Relaxed structures: Fm-3m Cs2PtCl6(111) on R-3m BaNiF6(11-20)

2 cells of Cs2PtCl6(111) on 3 of BaNiF6(11-20), with [10-1] along [0001]; the film is strained by +0.9% and −3.7% in the plane and +1.0% along its normal. The learned potential PET-MAD placed the film on the substrate, for up to three pairs of terminations. DFT then relaxed up to 6 Å on each side of the interface, with the rest of the substrate held and the rest of the film rigid, and the same atoms of each slab alone.

The interface (15 Ba, 48 Cl, 16 Cs, 90 F, 15 Ni and 8 Pt atoms), relaxed in r2SCAN+rVV10:
192
Lattice="3.3347 6.0555 0 -10.9962 6.0555 0 0 0 53.76" pbc="T T F"
F -2.017 3.671 6.636
F -8.236 9.726 6.636
F -3.459 9.726 6.636
F -4.24 2.413 6.661
F 0.537 2.413 6.661
F -5.682 8.469 6.661
F -2.332 1.426 7.826
F -8.551 7.481 7.826
F -3.774 7.481 7.826
Ni -3.11 3.034 7.861
Ni 1.667 3.034 7.861
F -3.887 4.644 7.862
F 0.89 4.644 7.862
Ni -4.552 9.09 7.861
F -5.329 10.699 7.862
Ba 0 0.008 8.007
Ba -6.219 6.064 8.007
Ba -1.442 6.064 8.007
F -4.213 2.427 9.148
F 0.563 2.427 9.148
F -1.971 3.627 9.125
F -5.656 8.482 9.148
F -8.19 9.682 9.125
F -3.414 9.682 9.125
F -9.743 5.481 10.359
F -4.966 5.481 10.359
F -0.189 5.481 10.359
F -7.488 6.649 10.35
F -2.711 6.649 10.35
F 2.066 6.649 10.35
Ba -5.5 3.031 11.558
Ba -0.723 3.031 11.558
F -7.864 4.447 11.578
F -3.087 4.447 11.578
F 1.69 4.447 11.578
Ni -8.609 6.06 11.599
Ni -3.832 6.06 11.599
Ni 0.945 6.06 11.599
F -9.353 7.672 11.597
F -4.576 7.672 11.597
F 0.201 7.672 11.597
Ba -6.942 9.086 11.558
F -9.745 5.472 12.834
F -4.968 5.472 12.834
F -0.191 5.472 12.834
F -7.47 6.639 12.834
F -2.693 6.639 12.834
F 2.083 6.639 12.834
F -4.247 2.445 13.982
F 0.53 2.445 13.982
F -1.972 3.611 13.982
F -5.689 8.5 13.982
F -8.192 9.666 13.982
F -3.415 9.666 13.982
Ba 0 0 15.22
F -2.368 1.41 15.22
Ni -3.11 3.028 15.22
Ni 1.667 3.028 15.22
F -3.851 4.645 15.22
F 0.926 4.645 15.22
Ba -6.219 6.056 15.22
Ba -1.442 6.056 15.22
F -8.587 7.466 15.22
F -3.811 7.466 15.22
Ni -4.552 9.083 15.22
F -5.293 10.701 15.22
F -4.247 2.445 16.458
F 0.53 2.445 16.458
F -1.972 3.611 16.458
F -5.689 8.5 16.458
F -8.192 9.666 16.458
F -3.415 9.666 16.458
F -9.745 5.472 17.605
F -4.968 5.472 17.605
F -0.191 5.472 17.605
F -7.47 6.639 17.605
F -2.693 6.639 17.605
F 2.083 6.639 17.605
Ni -8.621 6.079 18.836
Ni -3.846 6.075 18.834
Ni 0.93 6.077 18.837
F -9.353 7.689 18.791
F -4.58 7.685 18.797
F 0.199 7.688 18.787
Ba -5.508 3.039 18.858
Ba -0.721 3.037 18.86
F -7.879 4.468 18.886
F -3.102 4.465 18.891
F 1.671 4.466 18.88
Ba -6.948 9.106 18.872
F -9.773 5.529 20.068
F -4.998 5.514 20.06
F -0.229 5.517 20.061
F -7.522 6.684 20.094
F -2.751 6.675 20.098
F 2.026 6.68 20.1
F -4.154 2.334 21.166
F 0.657 2.389 21.182
F -5.578 8.453 21.21
F -1.905 3.546 21.319
F -8.105 9.709 21.273
F -3.347 9.68 21.305
F -3.904 4.604 22.361
F 0.888 4.657 22.393
Ba -1.489 6.024 22.423
Ba -6.195 6.076 22.411
F -5.326 10.719 22.418
Ba 0.005 0.042 22.466
Ni -3.145 2.995 22.481
Ni 1.687 3.065 22.474
Ni -4.544 9.121 22.509
F -8.509 7.52 22.618
F -3.763 7.516 22.633
F -2.382 1.39 22.666
F -4.38 2.429 23.609
F 0.507 2.486 23.64
F -5.728 8.534 23.677
F -8.291 9.808 23.746
F -2.156 3.663 23.782
F -6.857 3.777 23.756
Cl -5.179 5.486 26.141
Cl 1.94 5.525 26.227
Cl -9.132 5.567 26.182
Cl -1.861 5.568 26.223
Cl -3.591 8.335 26.227
Cs -7.254 8.481 26.174
Cs -3.33 2.441 26.317
Cl 0.181 2.333 26.368
Pt -10.76 6.446 27.622
Pt -3.574 6.452 27.559
Cl -5.263 7.348 28.896
Cl -7.375 10.56 28.938
Cl -1.409 1.271 29.031
Cl -3.555 4.549 28.952
Cl -9.113 7.38 28.994
Cl -1.984 7.412 28.976
Cs -7.125 4.432 29.067
Cs 0.038 4.441 29.139
Cs -10.769 6.409 32.031
Cs -3.604 6.409 32.031
Cl -1.592 3.428 32.169
Cl -5.454 3.481 32.176
Cl 1.711 3.481 32.176
Cl -7.172 6.303 32.169
Cl -0.007 6.303 32.169
Cl -5.423 9.483 32.169
Pt -7.125 4.402 33.527
Pt 0.04 4.402 33.527
Cl 0.086 2.502 34.883
Cl -8.795 5.32 34.881
Cl -1.63 5.32 34.881
Cl -5.492 5.376 34.885
Cl 1.674 5.376 34.885
Cl -3.744 8.558 34.883
Cs -3.481 2.394 35.024
Cs -7.312 8.45 35.024
Cs -7.104 4.39 37.952
Cs 0.062 4.39 37.952
Cl -1.789 1.463 38.097
Cl -3.507 4.285 38.091
Cl -8.923 7.465 38.091
Cl -5.62 7.518 38.097
Cl -1.758 7.465 38.091
Cl -7.337 10.34 38.091
Pt -3.46 2.384 39.449
Pt -7.29 8.439 39.449
Cl -5.13 3.301 40.802
Cl -1.826 3.358 40.806
Cl -7.245 6.539 40.805
Cl -0.079 6.539 40.805
Cl -8.961 9.357 40.802
Cl -5.657 9.413 40.806
Cs 0.184 0.375 40.946
Cs -3.646 6.431 40.946
Cs -3.45 2.384 43.866
Cs -7.281 8.439 43.866
Cl 0.136 2.283 44.033
Cl -9.145 5.517 44.047
Cl -5.279 5.456 44.034
Cl -1.979 5.517 44.047
Cl 1.887 5.456 44.034
Cl -3.695 8.338 44.033
Pt 0.18 0.383 45.398
Pt -3.651 6.439 45.398
Cl -1.5 1.304 46.738
Cl -5.33 7.36 46.738
Cs -7.179 4.431 46.849
Cs -0.013 4.431 46.849
Cl -3.613 4.537 46.755
Cl -9.187 7.42 46.758
Cl -2.021 7.42 46.758
Cl -7.444 10.592 46.755

The strained slab of Fm-3m Cs2PtCl6(111) alone (48 Cl, 16 Cs and 8 Pt atoms), relaxed in r2SCAN+rVV10:
72
Lattice="3.3347 6.0555 0 -10.9962 6.0555 0 0 0 34.56" pbc="T T F"
Cs -3.369 2.293 6.949
Cs -7.2 8.347 6.949
Cl 0.223 2.193 7.029
Cl -9.056 5.424 7.047
Cl -5.196 5.366 7.022
Cl -1.89 5.424 7.047
Cl 1.969 5.367 7.022
Cl -3.607 8.249 7.028
Pt -10.737 6.347 8.378
Pt -3.571 6.347 8.378
Cl -1.419 1.213 9.725
Cl -3.535 4.447 9.744
Cl -5.249 7.269 9.724
Cl -1.947 7.329 9.749
Cl -7.366 10.501 9.744
Cl -9.113 7.328 9.75
Cs -7.112 4.347 9.9
Cs 0.054 4.345 9.9
Cs -10.768 6.349 12.816
Cs -3.602 6.349 12.816
Cl -5.453 3.421 12.961
Cl -1.591 3.368 12.954
Cl 1.712 3.422 12.961
Cl -7.171 6.244 12.954
Cl -0.005 6.244 12.954
Cl -5.422 9.424 12.954
Pt -7.124 4.343 14.312
Pt 0.042 4.343 14.312
Cl 0.088 2.443 15.669
Cl -8.794 5.26 15.666
Cl -5.49 5.317 15.67
Cl -1.629 5.26 15.666
Cl 1.675 5.317 15.67
Cl -3.743 8.498 15.669
Cs -3.48 2.334 15.809
Cs -7.31 8.39 15.809
Cs -7.102 4.331 18.737
Cs 0.063 4.331 18.737
Cl -1.788 1.403 18.883
Cl -3.505 4.225 18.876
Cl -8.922 7.405 18.876
Cl -1.756 7.405 18.876
Cl -5.618 7.458 18.883
Cl -7.336 10.281 18.876
Pt -3.458 2.324 20.234
Pt -7.289 8.38 20.234
Cl -5.129 3.242 21.588
Cl -1.825 3.298 21.592
Cl -7.243 6.48 21.59
Cl -0.078 6.48 21.59
Cl -8.96 9.297 21.588
Cl -5.656 9.354 21.592
Cs -10.811 6.371 21.731
Cs -3.645 6.371 21.731
Cs -3.449 2.324 24.651
Cs -7.28 8.38 24.651
Cl 0.137 2.223 24.818
Cl -5.278 5.396 24.819
Cl 1.888 5.396 24.819
Cl -9.143 5.457 24.832
Cl -1.978 5.457 24.832
Cl -3.693 8.279 24.818
Pt -10.815 6.379 26.183
Pt -3.65 6.379 26.183
Cl -1.498 1.245 27.523
Cl -3.612 4.477 27.54
Cl -5.329 7.3 27.523
Cl -9.186 7.36 27.543
Cl -2.02 7.36 27.543
Cl -7.442 10.533 27.54
Cs -7.178 4.371 27.634
Cs -0.012 4.371 27.634
